Relaxed structures from a DFT study of interstitial H in amorphous Ga-Zn oxide (Ga:Zn = 2:1)

They can include metastable forms and reference structures, such as a clean host or a free molecule. Learned potentials proposed many of the starting structures, and made any amorphous part.

A periodic cell (Ga48HO96Zn24, charge -1), relaxed in HSE06:
169
Lattice="12.9038 0 0 0 12.9038 0 0 0 12.9038" pbc="T T T"
O 6.735 6.236 0.031
Zn 2.53 4.594 0.09
Ga 5.546 2.629 0.184
O 10.89 2.733 0.171
Ga 12.22 10.88 0.236
O 9.037 0.266 0.275
Ga 9.103 3.326 0.294
O 9.429 5.147 0.268
O 4.442 11.017 0.445
O 5.876 0.706 0.466
Ga 4.744 9.224 0.521
O 0.798 3.619 0.594
O 3.727 3 0.772
O 1.751 0.714 1.117
O 9.071 10.36 1.122
O 11.541 12.468 1.086
O 11.959 6.112 1.32
O 6.408 8.887 1.301
O 11.683 9.453 1.288
Ga 9.736 12.003 1.516
O 2.1 5.844 1.577
Ga 1.903 7.645 1.576
Ga 5.245 12.222 1.577
Ga 6.999 7.107 1.672
O 8.817 7.297 1.711
O 3.605 8.42 1.731
Ga 10.172 6.08 1.841
O 8.921 2.681 2.028
O 5.92 3.214 1.96
Zn 12.86 0.702 2.062
Zn 0.48 4.847 2.082
Ga 7.64 9.975 2.116
O 6.807 11.648 2.389
Ga 4.126 3.4 2.533
Zn 10.641 3.046 2.681
Ga 2.543 0.575 2.773
Ga 7.423 2.997 3.002
O 0.939 8.4 2.977
Ga 12.12 9.09 2.988
O 4.038 12.423 2.958
O 12.235 2.255 3.089
O 5.9 6.857 3.089
O 10.286 4.896 3.231
Ga 4.522 8.033 3.342
O 9.389 12.261 3.29
O 3.099 2.201 3.503
O 1.005 12.819 3.517
O 10.971 7.788 3.707
O 4.091 4.669 3.781
O 8.033 9.367 3.831
Ga 7.659 12.603 3.794
O 7.108 1.426 3.942
O 7.561 4.527 3.959
O 0.632 4.697 4.014
O 5.058 9.677 4.015
O 11.94 10.604 4.073
O 3.168 7.379 4.346
Zn 5.803 5.324 4.432
Zn 2.444 5.524 4.542
Zn 3.733 11.111 4.484
Ga 0.115 3.003 4.575
Ga 9.422 8.276 4.616
Zn 12.165 6.36 4.718
O 1.862 10.484 4.693
Ga 9.214 5.125 4.794
Ga 1.769 8.582 4.84
Zn 10.234 11.169 4.772
Ga 0.417 11.651 4.789
Ga 6.606 9.903 4.997
O 8.466 6.814 5.067
O 7.107 11.646 5.271
Ga 3.018 2.503 5.397
Zn 6.144 1.847 5.544
O 1.31 1.912 5.486
O 0.786 7.135 5.486
O 10.849 5.572 5.806
O 4.286 1.361 5.928
O 9.828 9.479 5.966
O 12.045 2.889 6.129
O 9.176 3.68 6.117
O 9.546 12.348 6.088
O 6.174 3.638 6.189
O 2.917 4.204 6.199
O 5.24 6.256 6.207
O 12.526 12.588 6.218
Zn 7.069 7.023 6.4
O 4.266 11.415 6.398
O 2.639 8.857 6.537
O 6.524 8.888 6.487
Zn 3.801 7.369 6.785
Ga 10.878 4.076 6.859
Ga 0.204 1.368 6.955
Ga 7.896 12.311 7.027
O 6.624 0.736 7.064
Ga 4.865 0.099 7.18
Ga 7.685 3.862 7.161
Zn 4.838 4.572 7.155
O 12.556 9.081 7.295
Ga 10.767 12.668 7.411
Zn 0.741 7.471 7.464
Ga 10.799 9.445 7.515
Ga 3.25 10.281 7.457
O 7.636 5.638 7.666
Ga 2.334 4.781 7.926
O 2.43 6.557 7.896
O 11.531 1.291 8.088
O 6.919 11.205 8.221
Ga 6.325 9.434 8.272
O 9.06 0.131 8.419
O 1.405 1.288 8.35
O 11.196 11.133 8.379
O 2.003 11.174 8.41
O 4.435 9.173 8.509
Zn 0.288 10.446 8.515
O 0.801 4.163 8.613
O 10.883 4.306 8.689
O 7.813 3.077 8.782
O 3.87 4.095 8.781
O 7.62 8.161 8.846
O 4.305 0.236 8.858
O 12.477 6.784 9.005
O 10.245 8.71 9.16
Ga 7.31 6.371 9.284
Zn 2.435 12.835 9.269
Ga 8.345 1.456 9.409
Ga 12.387 5.056 9.515
Zn 1.338 2.589 9.702
Zn 9.267 4.073 9.763
Ga 11.314 1.623 9.856
O 5.676 6.298 9.977
Ga 11.75 8.105 10.044
Ga 6.932 11.523 10.129
Ga 8.636 8.989 10.162
O 0.259 9.276 10.154
O 6.175 9.788 10.282
Zn 10.457 11.427 10.285
Ga 4.443 9.256 10.399
O 8.616 10.789 10.424
O 9.675 2.277 10.462
O 8.528 5.663 10.48
O 7.361 0.471 10.623
Ga 4.024 3.82 10.59
Zn 4.805 0.641 10.662
O 12.535 2.683 10.675
O 11.399 0.112 10.849
H 5.532 11.999 11.029
O 2.958 10 11.095
O 2.372 3.203 11.178
O 2.879 0.312 11.261
O 5.143 2.503 11.259
O 12.471 5.213 11.418
Ga 1.328 9.324 11.602
Ga 5.308 6.442 11.723
O 11.209 7.638 11.733
O 8.607 8.18 11.808
O 11.054 10.468 11.835
O 4.039 5.166 11.881
O 4.632 8.148 11.937
Ga 8.486 6.394 12.161
Ga 12.388 3.553 12.273
Zn 2.784 11.653 12.335
Ga 7.511 0.841 12.423
Zn 10.788 0.832 12.47
O 7.516 2.707 12.531
Zn 2.384 1.786 12.559
Ga 12.488 6.712 12.57
O 1.136 7.802 12.721
Zn 10.09 9.087 12.832
O 1.083 10.749 12.773

A periodic cell (Ga48HO96Zn24, charge -1), relaxed in r2SCAN:
169
Lattice="12.9038 0 0 0 12.9038 0 0 0 12.9038" pbc="T T T"
O 6.617 6.232 0.039
Ga 5.581 2.636 0.12
Ga 9.081 2.984 0.076
O 9.349 4.885 0.115
O 10.995 2.641 0.201
Zn 2.485 4.68 0.221
Ga 12.362 10.78 0.349
O 5.389 0.728 0.389
Ga 4.815 9.252 0.5
O 9.467 0.262 0.555
O 0.811 3.666 0.627
O 4.33 10.988 0.581
O 3.74 3.15 0.723
O 1.878 0.738 1.114
O 11.884 6.04 1.267
O 6.469 8.906 1.304
O 11.761 9.33 1.317
O 9.232 10.34 1.259
O 11.832 12.361 1.277
O 8.802 7.077 1.48
Ga 1.916 7.687 1.606
Ga 5.19 12.24 1.611
Ga 10.085 5.781 1.672
Ga 6.972 7.101 1.673
O 3.698 8.295 1.657
O 2.032 5.87 1.846
Ga 10.051 11.894 1.769
O 8.941 2.623 1.927
O 5.96 3.167 1.926
Zn 0.118 0.796 2.092
Zn 0.328 4.82 2.116
Ga 7.675 10.045 2.078
O 6.816 11.694 2.382
Zn 10.673 2.931 2.52
Ga 4.185 3.379 2.491
Ga 2.625 0.578 2.802
Ga 7.482 2.97 2.932
O 1.018 8.529 2.991
O 12.311 2.316 3.063
Ga 12.148 9.092 3.063
O 4.099 12.441 3.086
O 10.323 4.794 3.187
O 5.966 6.89 3.159
Ga 4.543 8.032 3.335
O 9.46 12.245 3.446
O 3.105 2.246 3.488
O 1.082 12.866 3.572
O 4.155 4.72 3.665
O 10.995 7.827 3.782
O 8.052 9.346 3.785
Ga 7.692 12.616 3.789
O 7.601 4.507 3.899
O 7.165 1.441 3.957
O 0.589 4.749 4.05
Zn 2.444 5.553 4.043
O 5.049 9.688 3.997
O 11.953 10.655 4.091
O 3.164 7.391 4.349
Zn 5.848 5.263 4.411
Zn 3.748 11.128 4.538
Ga 0.095 3.039 4.617
Ga 9.431 8.293 4.639
Ga 9.255 5.08 4.745
Zn 12.162 6.371 4.722
O 1.875 10.551 4.796
Ga 0.427 11.716 4.832
Ga 1.776 8.661 4.872
Ga 6.634 9.912 4.915
Zn 10.283 11.182 4.92
O 8.509 6.783 5.023
O 7.137 11.644 5.269
Ga 3.01 2.484 5.383
O 1.287 1.938 5.53
Zn 6.175 1.862 5.535
O 0.676 7.323 5.474
O 10.869 5.519 5.784
O 4.303 1.339 5.879
O 9.789 9.503 6.016
O 11.969 2.837 6.125
O 9.134 3.697 6.137
O 2.963 4.168 6.14
O 5.243 6.196 6.149
O 6.174 3.658 6.173
O 9.555 12.383 6.208
Zn 7.049 6.929 6.268
O 12.492 12.597 6.266
O 6.621 8.817 6.371
O 4.356 11.376 6.419
Zn 3.678 7.193 6.514
O 2.765 8.854 6.532
Ga 10.84 4.05 6.887
Ga 0.149 1.379 6.992
Ga 7.889 12.333 7.031
O 6.614 0.744 7.08
Zn 4.774 4.524 7.13
Ga 4.848 0.108 7.16
Ga 7.659 3.947 7.181
Zn 0.663 7.411 7.447
O 12.517 9.053 7.401
Ga 3.306 10.274 7.491
Ga 10.766 9.455 7.564
Ga 10.711 12.693 7.574
O 7.624 5.74 7.698
Ga 2.247 4.721 7.804
O 2.355 6.504 7.753
Ga 6.351 9.413 8.055
O 11.45 1.346 8.157
O 7.047 11.092 8.179
O 1.346 1.226 8.388
O 2.011 11.154 8.394
O 0.723 4.073 8.496
O 11.185 11.123 8.465
O 8.957 0.156 8.589
O 4.591 9.364 8.62
Zn 0.314 10.419 8.555
O 3.765 4.092 8.739
O 10.799 4.274 8.719
O 4.264 0.175 8.836
O 7.747 3.181 8.816
O 12.475 6.678 8.996
O 10.192 8.574 9.132
O 7.273 8.254 9.199
Ga 7.158 6.353 9.339
Zn 2.403 12.794 9.315
Ga 8.133 1.534 9.482
Ga 12.369 4.931 9.54
Zn 1.332 2.564 9.694
Zn 9.19 4.156 9.82
Ga 11.168 1.722 9.922
Ga 11.764 8.021 9.998
Ga 7.172 11.603 10.008
O 5.58 5.929 10.063
Ga 8.695 8.916 10.226
O 0.225 9.256 10.196
O 6.793 0.533 10.31
Zn 4.754 1.036 10.44
O 8.74 10.732 10.383
Zn 10.571 11.434 10.384
O 8.491 5.786 10.488
Ga 4.556 9.628 10.463
O 9.508 2.325 10.59
O 12.44 2.855 10.587
Ga 3.926 4.083 10.579
O 11.472 0.185 10.85
O 5.836 10.788 10.885
O 2.329 3.229 11.149
O 2.917 10.068 11.053
O 2.962 0.355 11.229
O 5.111 2.795 11.204
O 12.491 5.249 11.434
Ga 1.367 9.297 11.605
Ga 5.194 6.505 11.734
O 11.219 7.684 11.723
O 4.838 8.313 11.816
O 3.714 5.452 11.862
O 8.612 8.19 11.892
O 11.085 10.573 11.992
Ga 12.414 3.586 12.281
Ga 8.427 6.37 12.252
Zn 2.842 11.704 12.335
Ga 7.091 0.342 12.36
Zn 2.52 1.836 12.547
O 7.434 2.326 12.51
Zn 11.165 0.693 12.614
Ga 12.481 6.737 12.576
O 1.171 7.764 12.748
O 1.195 10.691 12.835
Zn 10.137 9.076 12.869
H 8.851 12.656 12.853

A periodic cell (Ga48HO96Zn24, charge -1), relaxed in HSE06:
169
Lattice="12.9038 0 0 0 12.9038 0 0 0 12.9038" pbc="T T T"
O 6.616 6.238 0.033
Ga 5.583 2.625 0.134
Ga 9.061 2.995 0.116
O 9.327 4.889 0.132
O 10.966 2.644 0.192
Zn 2.478 4.657 0.214
Ga 12.364 10.804 0.345
O 5.38 0.732 0.419
O 9.45 0.232 0.543
Ga 4.82 9.25 0.493
O 0.775 3.695 0.617
O 4.345 10.984 0.575
O 3.741 3.15 0.734
O 1.863 0.764 1.136
O 11.862 6.056 1.256
O 6.466 8.911 1.307
O 11.761 9.374 1.33
O 9.227 10.339 1.269
O 11.822 12.38 1.27
O 8.789 7.08 1.488
Ga 1.911 7.705 1.595
Ga 5.188 12.232 1.617
Ga 10.07 5.793 1.672
Ga 6.965 7.107 1.662
O 3.691 8.312 1.651
O 2.022 5.889 1.834
Ga 10.054 11.887 1.767
O 5.958 3.158 1.939
O 8.933 2.611 1.953
Zn 0.11 0.8 2.114
Zn 0.309 4.844 2.104
Ga 7.672 10.047 2.083
O 6.811 11.688 2.394
Ga 4.186 3.358 2.498
Zn 10.656 2.939 2.563
Ga 2.622 0.573 2.806
Ga 7.472 2.963 2.952
O 1.016 8.536 2.982
O 12.296 2.319 3.088
O 5.944 6.889 3.131
Ga 12.152 9.107 3.066
O 4.081 12.42 3.075
O 10.3 4.804 3.181
Ga 4.54 8.044 3.323
O 9.458 12.241 3.437
O 3.124 2.225 3.502
O 1.083 12.865 3.58
O 4.14 4.706 3.658
O 10.994 7.846 3.778
O 8.052 9.344 3.786
Ga 7.694 12.61 3.793
O 7.589 4.499 3.914
Zn 2.441 5.58 3.946
O 7.169 1.431 3.965
O 0.589 4.756 4.034
O 5.057 9.681 4.007
O 11.96 10.662 4.098
O 3.16 7.4 4.329
Zn 5.83 5.274 4.393
Zn 3.752 11.122 4.546
Ga 0.104 3.053 4.622
Ga 9.432 8.294 4.638
Ga 9.246 5.089 4.745
Zn 12.159 6.391 4.723
O 1.873 10.551 4.799
Ga 0.431 11.718 4.836
Ga 1.779 8.668 4.87
Ga 6.64 9.905 4.92
Zn 10.284 11.185 4.916
O 8.508 6.788 5.023
O 7.152 11.631 5.269
Ga 3.016 2.466 5.395
O 1.287 1.946 5.529
Zn 6.179 1.851 5.548
O 0.661 7.357 5.47
O 10.867 5.524 5.771
O 4.308 1.315 5.867
O 9.806 9.498 6.011
O 11.992 2.865 6.138
O 9.141 3.712 6.135
O 5.251 6.187 6.135
O 6.184 3.639 6.194
O 2.986 4.122 6.187
O 9.559 12.382 6.206
Zn 7.051 6.933 6.28
O 12.503 12.602 6.267
O 6.631 8.822 6.38
O 4.36 11.369 6.429
Zn 3.673 7.176 6.492
O 2.788 8.855 6.515
Ga 10.843 4.066 6.879
Ga 0.151 1.382 6.99
Ga 7.898 12.321 7.035
O 6.618 0.719 7.076
Zn 4.78 4.51 7.131
Ga 4.854 0.101 7.155
Ga 7.667 3.95 7.179
Zn 0.666 7.415 7.443
O 12.517 9.058 7.419
Ga 3.316 10.26 7.491
Ga 10.772 9.463 7.562
Ga 10.71 12.699 7.569
O 7.622 5.737 7.703
O 2.353 6.495 7.728
Ga 2.265 4.717 7.825
O 11.45 1.348 8.147
Ga 6.363 9.414 8.062
O 7.065 11.084 8.189
O 1.328 1.234 8.399
O 2.032 11.14 8.405
O 0.74 4.097 8.532
O 11.185 11.131 8.455
O 8.965 0.152 8.575
O 4.603 9.352 8.618
Zn 0.322 10.427 8.556
O 10.806 4.3 8.706
O 4.258 0.224 8.816
O 7.759 3.169 8.8
O 3.777 4.114 8.768
O 12.48 6.694 9
O 10.196 8.59 9.13
O 7.291 8.253 9.194
Ga 7.173 6.356 9.343
Zn 2.413 12.806 9.29
Ga 8.139 1.524 9.467
Ga 12.364 4.953 9.534
Zn 1.309 2.576 9.71
Zn 9.196 4.144 9.806
Ga 11.169 1.713 9.911
Ga 11.768 8.04 9.988
Ga 7.172 11.599 10.019
O 5.595 5.956 10.06
Ga 8.701 8.917 10.226
O 0.224 9.27 10.198
O 6.805 0.528 10.293
Zn 4.773 1.024 10.442
O 8.736 10.728 10.395
Zn 10.571 11.432 10.377
O 8.492 5.77 10.491
Ga 4.558 9.599 10.458
O 9.512 2.312 10.555
O 12.424 2.846 10.597
Ga 3.918 4.061 10.599
O 11.464 0.187 10.846
O 5.822 10.778 10.858
O 2.925 10.022 11.066
O 2.979 0.337 11.227
O 5.108 2.786 11.225
O 2.33 3.21 11.168
O 12.458 5.25 11.427
Ga 1.358 9.292 11.604
Ga 5.193 6.496 11.728
O 11.238 7.709 11.714
O 4.853 8.304 11.821
O 3.721 5.442 11.863
O 8.631 8.176 11.884
O 11.082 10.593 11.999
Ga 8.417 6.364 12.245
Ga 12.382 3.59 12.277
Zn 2.863 11.671 12.306
Ga 7.085 0.323 12.379
Zn 2.545 1.803 12.549
O 7.437 2.322 12.527
Zn 11.137 0.702 12.604
Ga 12.47 6.737 12.566
O 1.158 7.766 12.746
O 1.188 10.697 12.813
H 8.881 12.599 12.842
Zn 10.143 9.092 12.868

A periodic cell (Ga48HO96Zn24, charge -1), relaxed in r2SCAN:
169
Lattice="12.9038 0 0 0 12.9038 0 0 0 12.9038" pbc="T T T"
O 6.647 6.263 0.047
Ga 5.64 2.665 0.151
O 10.943 2.696 0.195
Ga 9.086 3.132 0.245
Zn 2.509 4.667 0.181
O 9.337 5.004 0.244
Ga 12.188 10.851 0.183
O 9.086 0.337 0.319
O 5.704 0.761 0.472
Ga 4.792 9.326 0.478
O 0.821 3.669 0.602
O 4.312 11.071 0.56
O 3.782 3.115 0.739
O 1.867 0.703 1.044
O 9.091 10.394 1.099
O 11.589 12.457 1.078
O 11.917 6.094 1.243
O 6.415 8.93 1.344
O 11.676 9.415 1.254
Ga 1.907 7.712 1.55
Ga 9.777 12.045 1.54
O 8.831 7.248 1.629
O 3.683 8.338 1.61
Ga 5.245 12.252 1.604
Ga 7.001 7.144 1.669
O 2.035 5.894 1.807
Ga 10.126 5.968 1.76
Zn 0.019 0.711 1.982
O 8.967 2.63 2.042
O 5.996 3.202 1.962
Zn 0.332 4.834 2.076
Ga 7.649 10.044 2.106
O 6.814 11.695 2.446
Ga 4.204 3.351 2.514
Zn 10.71 3.01 2.601
Ga 2.584 0.556 2.755
O 1.002 8.565 2.921
O 12.332 2.278 3.035
Ga 7.482 2.969 3.024
Ga 12.129 9.116 2.976
O 4.083 12.446 3.043
O 5.951 6.893 3.126
O 10.348 4.868 3.209
Ga 4.552 8.067 3.283
O 9.427 12.251 3.325
O 1.016 12.813 3.45
O 3.139 2.19 3.494
O 4.143 4.709 3.665
O 10.991 7.807 3.688
O 8.064 9.36 3.793
Zn 2.442 5.593 3.923
Ga 7.698 12.601 3.852
O 7.158 1.424 4.003
O 7.613 4.522 3.954
O 0.616 4.721 4.004
O 5.059 9.697 4.002
O 11.959 10.63 4.074
O 3.165 7.42 4.293
Zn 5.843 5.294 4.378
Zn 3.783 11.162 4.548
Ga 0.167 2.993 4.574
Ga 9.446 8.278 4.594
Zn 12.164 6.355 4.684
Ga 9.272 5.092 4.787
Ga 1.77 8.684 4.819
O 1.902 10.57 4.763
Zn 10.263 11.179 4.809
Ga 0.428 11.701 4.783
Ga 6.636 9.889 4.943
O 8.529 6.789 5.059
O 7.139 11.615 5.315
Ga 3.059 2.381 5.407
O 0.668 7.342 5.401
O 1.326 1.833 5.468
Zn 6.182 1.778 5.605
O 10.898 5.529 5.806
O 4.328 1.22 5.937
O 9.825 9.489 5.958
O 12.083 2.869 6.124
O 9.188 3.672 6.15
O 5.249 6.171 6.12
O 9.556 12.348 6.144
O 6.195 3.585 6.183
O 3 4.042 6.185
O 12.535 12.586 6.244
Zn 7.06 6.896 6.301
Zn 3.675 7.178 6.441
O 6.615 8.782 6.386
O 4.368 11.326 6.448
O 2.729 8.833 6.521
Ga 10.902 4.037 6.882
Ga 0.238 1.369 6.989
Zn 4.799 4.49 7.098
Ga 7.933 12.229 7.12
Ga 4.935 0.007 7.234
O 6.682 0.689 7.154
Ga 7.684 3.836 7.186
Zn 0.717 7.447 7.386
O 12.571 9.083 7.36
Ga 10.809 9.444 7.495
Ga 3.303 10.223 7.514
Ga 10.792 12.663 7.454
O 7.586 5.632 7.695
O 2.357 6.453 7.656
Ga 2.286 4.677 7.812
O 11.539 1.302 8.101
Ga 6.325 9.387 8.072
O 6.962 11.078 8.252
O 1.462 1.271 8.377
O 11.19 11.104 8.406
O 2.043 11.177 8.412
Zn 0.316 10.478 8.527
O 9.073 0.06 8.554
O 0.758 4.082 8.559
O 10.855 4.256 8.722
O 4.564 9.344 8.662
O 7.774 3.032 8.807
O 3.827 4.122 8.756
O 4.399 0.118 8.939
O 12.52 6.75 8.966
O 10.223 8.58 9.081
O 7.269 8.143 9.154
Ga 7.142 6.249 9.334
Zn 2.491 12.814 9.323
Ga 8.2 1.373 9.469
Ga 12.391 5.022 9.491
Zn 1.415 2.591 9.737
Zn 9.221 4.022 9.799
Ga 11.268 1.621 9.87
Ga 11.807 8.098 9.978
O 5.595 5.844 10.15
Ga 8.704 8.829 10.151
O 0.298 9.292 10.156
Zn 10.35 11.426 10.267
O 8.551 10.623 10.362
Ga 6.816 11.338 10.352
Zn 4.83 1.101 10.486
O 9.596 2.21 10.502
O 8.489 5.652 10.464
Ga 4.718 9.94 10.478
O 6.981 0.41 10.56
Ga 4.056 4.197 10.59
O 12.559 2.626 10.683
O 11.375 0.07 10.816
O 3.02 0.419 11.25
O 5.179 2.833 11.238
O 2.429 3.332 11.162
O 3.025 10.153 11.16
O 12.476 5.195 11.391
Ga 1.42 9.375 11.576
O 11.241 7.656 11.668
Ga 5.214 6.626 11.754
O 8.619 8.109 11.836
O 5.004 8.459 11.77
O 10.961 10.465 11.822
O 3.767 5.532 11.925
Ga 8.41 6.312 12.182
Ga 12.418 3.537 12.258
O 7.041 11.501 12.422
Zn 2.721 11.822 12.431
Ga 7.391 0.498 12.482
Zn 10.827 0.797 12.453
Zn 2.515 1.898 12.53
O 7.517 2.472 12.504
Ga 12.508 6.721 12.515
H 7.876 11.032 12.594
O 1.177 7.804 12.695
O 1.057 10.785 12.747
Zn 10.099 9.018 12.849

A periodic cell (Ga48HO96Zn24, charge -1), relaxed in HSE06:
169
Lattice="12.9038 0 0 0 12.9038 0 0 0 12.9038" pbc="T T T"
O 6.646 6.272 0.038
Ga 5.639 2.653 0.157
O 10.928 2.701 0.182
Zn 2.509 4.652 0.175
O 9.319 5 0.242
Ga 12.198 10.861 0.193
O 9.081 0.337 0.328
Ga 9.079 3.13 0.257
O 5.709 0.753 0.476
Ga 4.797 9.32 0.475
O 0.799 3.69 0.592
O 4.326 11.063 0.551
O 3.783 3.108 0.744
O 1.847 0.73 1.068
O 9.078 10.402 1.094
O 11.586 12.462 1.081
O 11.895 6.096 1.232
O 6.415 8.934 1.347
O 11.673 9.445 1.272
Ga 1.904 7.723 1.547
Ga 9.777 12.041 1.537
O 8.821 7.236 1.634
O 3.677 8.352 1.609
Ga 5.244 12.245 1.602
Ga 10.109 5.956 1.747
Ga 6.996 7.149 1.657
O 2.03 5.907 1.795
Zn 0.013 0.72 2.005
O 8.955 2.635 2.049
O 5.99 3.184 1.968
Zn 0.325 4.852 2.066
Ga 7.648 10.044 2.111
O 6.807 11.689 2.449
Ga 4.202 3.333 2.516
Zn 10.686 3.009 2.638
Ga 2.58 0.554 2.759
O 0.998 8.564 2.919
Ga 7.472 2.964 3.032
Ga 12.132 9.128 2.985
O 4.07 12.432 3.026
O 12.31 2.281 3.059
O 5.934 6.894 3.099
O 10.323 4.871 3.203
Ga 4.549 8.075 3.275
O 9.417 12.242 3.318
O 3.153 2.174 3.505
O 1.018 12.819 3.465
O 4.131 4.697 3.654
O 10.995 7.827 3.7
O 8.065 9.357 3.794
Ga 7.694 12.596 3.85
Zn 2.441 5.605 3.879
O 7.161 1.417 4.006
O 7.598 4.513 3.965
O 0.613 4.724 3.993
O 5.067 9.688 4.01
O 11.964 10.638 4.081
O 3.164 7.426 4.281
Zn 5.827 5.306 4.356
Zn 3.783 11.153 4.546
Ga 0.162 3.008 4.581
Ga 9.447 8.279 4.6
Zn 12.162 6.378 4.691
Ga 9.261 5.099 4.784
Ga 1.775 8.686 4.821
O 1.898 10.567 4.761
Zn 10.262 11.185 4.809
Ga 0.431 11.703 4.788
Ga 6.642 9.884 4.946
O 8.527 6.793 5.058
O 7.152 11.605 5.31
Ga 3.056 2.377 5.414
O 0.667 7.359 5.405
O 1.32 1.855 5.473
Zn 6.181 1.771 5.608
O 10.894 5.53 5.791
O 4.324 1.218 5.934
O 9.836 9.486 5.958
O 12.087 2.884 6.134
O 9.188 3.688 6.148
O 5.255 6.168 6.106
O 6.201 3.567 6.205
O 3.01 4.024 6.211
O 9.559 12.347 6.15
O 12.541 12.591 6.245
Zn 7.062 6.899 6.311
Zn 3.676 7.173 6.432
O 6.623 8.787 6.393
O 4.366 11.331 6.449
O 2.75 8.84 6.509
Ga 10.899 4.05 6.874
Ga 0.232 1.371 6.987
O 6.677 0.67 7.143
Zn 4.804 4.486 7.095
Ga 7.936 12.227 7.12
Ga 4.932 0.01 7.227
Ga 7.689 3.838 7.187
Zn 0.721 7.447 7.388
O 12.57 9.083 7.373
Ga 10.814 9.45 7.496
Ga 3.315 10.22 7.512
Ga 10.787 12.667 7.458
O 2.363 6.452 7.648
O 7.58 5.629 7.701
Ga 2.3 4.682 7.825
O 11.536 1.302 8.101
Ga 6.34 9.39 8.078
O 6.984 11.071 8.258
O 1.443 1.277 8.383
O 11.192 11.109 8.399
O 2.058 11.165 8.415
O 9.07 0.068 8.546
Zn 0.326 10.474 8.529
O 0.773 4.104 8.578
O 10.859 4.277 8.709
O 4.579 9.346 8.658
O 7.788 3.023 8.797
O 3.833 4.139 8.771
O 4.395 0.142 8.925
O 12.52 6.753 8.964
O 10.23 8.587 9.08
O 7.285 8.143 9.151
Ga 7.151 6.253 9.336
Zn 2.494 12.824 9.298
Ga 8.207 1.372 9.472
Ga 12.39 5.031 9.487
Zn 1.393 2.603 9.742
Zn 9.227 4.021 9.783
Ga 11.265 1.617 9.868
Ga 11.813 8.102 9.968
O 5.607 5.858 10.147
Ga 8.713 8.825 10.151
O 0.303 9.289 10.155
Zn 10.367 11.417 10.268
O 8.562 10.614 10.367
Ga 6.835 11.333 10.356
Zn 4.834 1.085 10.495
O 9.598 2.21 10.491
O 8.488 5.644 10.463
Ga 4.725 9.919 10.475
O 6.991 0.406 10.562
Ga 4.049 4.177 10.6
O 12.543 2.629 10.685
O 11.368 0.077 10.819
O 5.176 2.824 11.248
O 2.431 3.313 11.171
O 3.033 10.115 11.164
O 3.027 0.4 11.251
O 12.46 5.198 11.385
Ga 1.417 9.363 11.574
Ga 5.212 6.619 11.745
O 11.26 7.672 11.66
O 8.64 8.095 11.829
O 5.01 8.449 11.775
O 10.977 10.476 11.833
O 3.773 5.521 11.918
Ga 8.402 6.306 12.175
Ga 12.4 3.544 12.254
O 7.052 11.505 12.416
Zn 2.741 11.783 12.399
Ga 7.393 0.498 12.484
Zn 10.818 0.796 12.457
Zn 2.523 1.873 12.533
O 7.516 2.466 12.516
Ga 12.501 6.72 12.51
H 7.878 11.037 12.61
O 1.169 7.802 12.697
O 1.059 10.778 12.735
Zn 10.109 9.031 12.845
